Relaxed structures from a DFT study of gaseous ZrCl3(O2CH); name: trichloro(formato)zirconium

They can include metastable forms and fragments. An ion may have rearranged or come apart. Learned potentials proposed many of the starting structures.

The cation of ZrCl3(O2CH) (1 C, 3 Cl, 1 H, 2 O and 1 Zr atoms, charge +1, doublet), relaxed in ωB97X-D3(BJ):
8
pbc="F F F"
Zr 0.524 -0.119 -0.602
Cl 1.253 -2.083 -1.452
Cl 0.264 1.639 -2.253
Cl 2.236 1.597 -0.524
O 0.148 -0.222 1.473
C -1.108 -0.263 1.252
O -1.487 -0.205 0.035
H -1.829 -0.344 2.07

The anion of ZrCl3(O2CH) (1 C, 3 Cl, 1 H, 2 O and 1 Zr atoms, charge -1, doublet), relaxed in ωB97X-D3(BJ):
8
pbc="F F F"
Zr 0.642 0.131 -0.791
Cl 0.298 -1.097 -2.85
Cl -0.361 2.372 -0.794
Cl 3.035 0.137 -0.423
O 0.227 0.071 1.453
C -0.926 -0.388 1.242
O -1.315 -0.644 0.071
H -1.6 -0.581 2.092

The neutral form of ZrCl2(O2CH) (1 C, 2 Cl, 1 H, 2 O and 1 Zr atoms, doublet), relaxed in ωB97X-D3(BJ):
7
pbc="F F F"
Zr -0.935 -0.108 0.575
Cl -1.636 -2.241 1.24
Cl -2.192 1.791 1.124
O 0.126 -0.025 -1.354
C 1.23 0.144 -0.759
O 1.248 0.19 0.505
H 2.16 0.249 -1.331

The cation of ZrCl2(O2CH) (1 C, 2 Cl, 1 H, 2 O and 1 Zr atoms, charge +1, singlet), relaxed in ωB97X-D3(BJ):
7
pbc="F F F"
Zr -0.866 -0.104 0.538
Cl -1.592 -2.134 1.23
Cl -2.145 1.678 1.104
O 0.075 -0.037 -1.327
C 1.201 0.146 -0.749
O 1.203 0.195 0.529
H 2.124 0.256 -1.324

The anion of ZrCl2(O2CH) (1 C, 2 Cl, 1 H, 2 O and 1 Zr atoms, charge -1, singlet), relaxed in ωB97X-D3(BJ):
7
pbc="F F F"
Zr -0.922 -0.109 0.577
Cl -1.417 -2.027 1.966
Cl -2.659 1.575 0.613
O 0.419 1.065 -0.845
C 1.275 0.143 -0.806
O 1.096 -0.897 -0.119
H 2.207 0.25 -1.386
